Relaxed structures: Fm-3m TiN(100) on R-3 CaSnF6(01-12)

10 cells of TiN(100) on 3 of CaSnF6(01-12), with [011] along [01-1-1]; the film is strained by +3.8% and −1.6% in the plane and −0.2% along its normal. The learned potential PET-MAD placed the film on the substrate, for up to three pairs of terminations. DFT then relaxed up to 6 Å on each side of the interface, with the rest of the substrate held and the rest of the film rigid, and the same atoms of each slab alone.

The interface (15 Ca, 90 F, 60 N, 15 Sn and 60 Ti atoms), relaxed in r2SCAN+rVV10:
240
Lattice="0 5.8886 0 -15.5289 0 0 0 0 44.8" pbc="T T F"
F -12.015 5.85 6.554
F -6.839 5.85 6.554
F -1.663 5.85 6.554
F -14.498 0.696 7.735
F -9.321 0.696 7.735
F -4.145 0.696 7.735
F -13.766 3.859 7.672
F -8.59 3.859 7.672
F -3.414 3.859 7.672
Sn -12.88 5.557 8.242
Sn -7.704 5.557 8.242
Sn -2.528 5.557 8.242
Ca -15.464 2.577 8.359
Ca -10.288 2.577 8.359
Ca -5.112 2.577 8.359
F -12.09 1.381 8.898
F -6.913 1.381 8.898
F -1.737 1.381 8.898
F -11.345 4.454 8.864
F -6.168 4.454 8.864
F -0.992 4.454 8.864
F -13.644 5.275 10.053
F -8.467 5.275 10.053
F -3.291 5.275 10.053
F -14.715 2.3 10.41
F -9.539 2.3 10.41
F -4.363 2.3 10.41
F -11.152 0.304 11.592
F -5.976 0.304 11.592
F -0.799 0.304 11.592
F -11.938 3.021 11.6
F -6.762 3.021 11.6
F -1.585 3.021 11.6
Sn -10.353 2.008 12.185
Sn -5.176 2.008 12.185
Sn 0 2.008 12.185
Ca -12.941 4.952 12.185
Ca -7.764 4.952 12.185
Ca -2.588 4.952 12.185
F -13.934 0.998 12.775
F -8.758 0.998 12.775
F -3.581 0.998 12.775
F -14.728 3.715 12.781
F -9.552 3.715 12.781
F -4.375 3.715 12.781
F -11.147 1.703 13.97
F -5.97 1.703 13.97
F -0.794 1.703 13.97
F -12.147 4.588 14.263
F -6.971 4.588 14.263
F -1.794 4.588 14.263
F -13.742 2.576 15.453
F -8.566 2.576 15.453
F -3.389 2.576 15.453
F -14.536 5.292 15.458
F -9.36 5.292 15.458
F -4.183 5.292 15.458
Ca -10.353 1.338 16.048
Ca -5.176 1.338 16.048
Ca 0 1.338 16.048
Sn -12.941 4.283 16.048
Sn -7.764 4.283 16.048
Sn -2.588 4.283 16.048
F -12.14 0.101 16.643
F -6.963 0.101 16.643
F -1.787 0.101 16.643
F -11.346 3.274 16.637
F -6.169 3.274 16.637
F -0.993 3.274 16.637
F -13.735 3.978 17.833
F -8.558 3.978 17.833
F -3.382 3.978 17.833
F -14.735 0.974 18.125
F -9.559 0.974 18.125
F -4.382 0.974 18.125
F -11.948 1.678 19.321
F -6.771 1.678 19.321
F -1.595 1.678 19.321
F -11.154 4.851 19.315
F -5.978 4.851 19.315
F -0.801 4.851 19.315
Sn -10.353 0.669 19.91
Sn -5.176 0.669 19.91
Sn 0 0.669 19.91
Ca -12.941 3.614 19.91
Ca -7.764 3.614 19.91
Ca -2.588 3.614 19.91
F -8.707 5.598 20.415
F -3.538 5.571 20.424
F -14.717 2.361 20.528
F -9.607 2.404 20.482
F -4.358 2.374 20.485
F -13.935 5.576 20.489
F -5.827 0.325 21.725
F -0.702 0.383 21.736
F -10.94 0.331 21.759
F -7.057 3.237 21.964
F -1.74 3.528 21.992
F -12.701 3.975 22.13
F -3.487 1.69 23.172
F -10.822 2.451 23.261
F -13.535 1.696 23.469
F -9.12 4.429 23.52
F -7.606 1.146 23.619
F -3.889 4.45 23.627
Ca -15.203 0.208 23.681
Sn -2.389 3.196 23.818
Ca -5.299 0.494 23.913
Ca -9.82 0.555 23.884
Sn -12.433 3.303 23.947
Sn -7.41 3.309 24.05
F -0.762 2.078 24.089
F -14.104 4.266 24.44
F -1.351 4.77 24.469
F -11.56 4.931 24.691
F -5.632 2.029 25.541
F -9.025 2.126 25.496
F -12.044 2.22 25.547
F -2.845 2.477 25.582
F -5.708 5.135 25.621
Ti -8.889 2.192 27.55
Ti -5.761 2.178 27.543
N -13.55 0.72 27.564
N -10.431 0.703 27.567
N -7.338 0.711 27.592
N -4.18 0.718 27.613
N -1.096 0.73 27.56
Ti -11.977 2.206 27.644
N -13.545 3.682 27.58
N -10.43 3.685 27.589
N -7.334 3.666 27.564
N -4.201 3.689 27.636
N -1.091 3.687 27.593
Ti -5.755 5.122 27.568
Ti -15.09 2.204 27.715
Ti -2.653 2.224 27.652
Ti -15.087 5.139 27.721
Ti -11.979 5.148 27.689
Ti -8.868 5.134 27.715
Ti -2.651 5.165 27.723
N -8.869 2.198 29.634
N -5.766 2.198 29.634
Ti -13.515 0.74 29.703
Ti -7.3 0.744 29.68
Ti -4.237 0.743 29.694
Ti -1.115 0.745 29.71
Ti -10.426 0.75 29.689
N -15.081 2.203 29.675
N -11.976 2.201 29.666
N -2.666 2.206 29.669
Ti -10.426 3.649 29.693
Ti -7.298 3.646 29.678
Ti -13.513 3.666 29.706
Ti -4.243 3.664 29.698
Ti -1.115 3.669 29.716
N -11.971 5.147 29.662
N -8.869 5.142 29.663
N -5.77 5.143 29.65
N -15.079 5.15 29.677
N -2.667 5.152 29.677
N -13.528 0.731 31.804
N -10.418 0.73 31.798
N -7.318 0.729 31.795
N -4.218 0.731 31.802
N -1.109 0.733 31.808
Ti -15.081 2.206 31.762
Ti -11.969 2.203 31.755
Ti -8.868 2.202 31.756
Ti -5.774 2.201 31.756
Ti -2.662 2.206 31.758
N -13.528 3.677 31.805
N -10.418 3.676 31.8
N -7.318 3.675 31.795
N -4.219 3.677 31.805
N -1.109 3.678 31.81
Ti -15.086 5.149 31.769
Ti -11.976 5.147 31.758
Ti -8.864 5.146 31.755
Ti -5.771 5.147 31.763
Ti -2.661 5.148 31.764
Ti -13.531 0.732 33.896
Ti -10.425 0.732 33.896
Ti -7.319 0.732 33.896
Ti -4.214 0.732 33.896
Ti -1.108 0.732 33.896
N -15.081 2.203 33.87
N -11.975 2.203 33.87
N -8.869 2.203 33.87
N -5.763 2.203 33.87
N -2.658 2.203 33.87
Ti -13.531 3.676 33.896
Ti -10.425 3.676 33.896
Ti -7.319 3.676 33.896
Ti -4.214 3.676 33.896
Ti -1.108 3.676 33.896
N -15.081 5.147 33.87
N -11.975 5.147 33.87
N -8.869 5.147 33.87
N -5.763 5.147 33.87
N -2.658 5.147 33.87
N -13.528 0.73 35.99
N -10.422 0.73 35.99
N -7.316 0.73 35.99
N -4.21 0.73 35.99
N -1.105 0.73 35.99
Ti -15.083 2.202 35.971
Ti -11.977 2.202 35.971
Ti -8.871 2.202 35.971
Ti -5.765 2.202 35.971
Ti -2.659 2.202 35.971
N -13.528 3.675 35.99
N -10.422 3.675 35.99
N -7.316 3.675 35.99
N -4.21 3.675 35.99
N -1.105 3.675 35.99
Ti -15.083 5.147 35.971
Ti -11.977 5.147 35.971
Ti -8.871 5.147 35.971
Ti -5.765 5.147 35.971
Ti -2.659 5.147 35.971
Ti -13.528 0.73 37.96
Ti -10.422 0.73 37.96
Ti -7.316 0.73 37.96
Ti -4.21 0.73 37.96
Ti -1.105 0.73 37.96
Ti -13.528 3.674 37.96
Ti -10.422 3.674 37.96
Ti -7.316 3.674 37.96
Ti -4.21 3.674 37.96
Ti -1.105 3.674 37.96
N -15.079 2.204 38.129
N -11.973 2.204 38.129
N -8.867 2.204 38.129
N -5.761 2.204 38.129
N -2.655 2.204 38.129
N -15.079 5.148 38.129
N -11.973 5.148 38.129
N -8.867 5.148 38.129
N -5.761 5.148 38.129
N -2.655 5.148 38.129

The strained slab of Fm-3m TiN(100) alone (60 N and 60 Ti atoms), relaxed in r2SCAN+rVV10:
120
Lattice="0 5.8886 0 -15.5289 0 0 0 0 24" pbc="T T F"
N -13.487 0.834 6.712
N -10.381 0.834 6.712
N -7.276 0.834 6.712
N -4.17 0.834 6.712
N -1.064 0.834 6.712
N -13.487 3.779 6.712
N -10.381 3.779 6.712
N -7.276 3.779 6.712
N -4.17 3.779 6.712
N -1.064 3.779 6.712
Ti -15.04 2.306 6.875
Ti -11.934 2.306 6.875
Ti -8.828 2.306 6.875
Ti -5.723 2.306 6.875
Ti -2.617 2.307 6.875
Ti -15.04 5.25 6.875
Ti -11.935 5.251 6.875
Ti -8.829 5.25 6.875
Ti -5.723 5.25 6.875
Ti -2.617 5.251 6.875
N -15.04 2.307 8.839
N -11.934 2.307 8.839
N -8.828 2.307 8.839
N -5.723 2.307 8.839
N -2.617 2.307 8.839
N -15.04 5.251 8.839
N -11.934 5.251 8.839
N -8.829 5.251 8.839
N -5.723 5.251 8.839
N -2.617 5.251 8.839
Ti -13.487 0.835 8.874
Ti -10.381 0.835 8.874
Ti -7.276 0.835 8.874
Ti -4.17 0.834 8.874
Ti -1.064 0.835 8.874
Ti -13.487 3.779 8.874
Ti -10.381 3.779 8.874
Ti -7.276 3.779 8.874
Ti -4.17 3.779 8.874
Ti -1.064 3.779 8.874
Ti -15.04 2.307 10.926
Ti -11.934 2.307 10.926
Ti -8.828 2.307 10.926
Ti -5.722 2.307 10.926
Ti -2.616 2.307 10.926
Ti -15.04 5.251 10.926
Ti -11.934 5.252 10.926
Ti -8.828 5.251 10.926
Ti -5.723 5.251 10.926
Ti -2.617 5.251 10.926
N -13.487 0.835 10.974
N -10.381 0.834 10.974
N -7.275 0.835 10.974
N -4.169 0.835 10.974
N -1.064 0.835 10.974
N -13.486 3.779 10.974
N -10.381 3.779 10.974
N -7.275 3.779 10.974
N -4.169 3.779 10.974
N -1.064 3.779 10.974
N -15.038 2.307 13.04
N -11.932 2.307 13.04
N -8.827 2.307 13.04
N -5.721 2.307 13.04
N -2.615 2.307 13.04
N -15.038 5.251 13.04
N -11.932 5.251 13.04
N -8.827 5.251 13.04
N -5.721 5.251 13.04
N -2.615 5.251 13.04
Ti -13.488 0.835 13.066
Ti -10.383 0.835 13.066
Ti -7.277 0.835 13.066
Ti -4.171 0.835 13.066
Ti -1.065 0.835 13.066
Ti -13.488 3.78 13.066
Ti -10.383 3.78 13.066
Ti -7.277 3.78 13.066
Ti -4.171 3.78 13.066
Ti -1.065 3.78 13.066
Ti -15.04 2.306 15.14
Ti -11.934 2.306 15.14
Ti -8.828 2.306 15.14
Ti -5.723 2.306 15.14
Ti -2.617 2.306 15.14
Ti -15.04 5.25 15.14
Ti -11.934 5.25 15.14
Ti -8.828 5.25 15.14
Ti -5.723 5.25 15.14
Ti -2.617 5.25 15.14
N -13.485 0.834 15.159
N -10.379 0.834 15.159
N -7.273 0.834 15.159
N -4.168 0.834 15.159
N -1.062 0.834 15.159
N -13.485 3.778 15.159
N -10.379 3.778 15.159
N -7.273 3.778 15.159
N -4.168 3.778 15.159
N -1.062 3.778 15.159
Ti -13.485 0.834 17.129
Ti -10.379 0.834 17.129
Ti -7.273 0.834 17.129
Ti -4.168 0.834 17.129
Ti -1.062 0.834 17.129
Ti -13.485 3.778 17.129
Ti -10.379 3.778 17.129
Ti -7.273 3.778 17.129
Ti -4.168 3.778 17.129
Ti -1.062 3.778 17.129
N -15.036 2.307 17.298
N -11.93 2.307 17.298
N -8.824 2.307 17.298
N -5.718 2.307 17.298
N -2.613 2.307 17.298
N -15.036 5.252 17.298
N -11.93 5.252 17.298
N -8.824 5.252 17.298
N -5.718 5.252 17.298
N -2.613 5.252 17.298
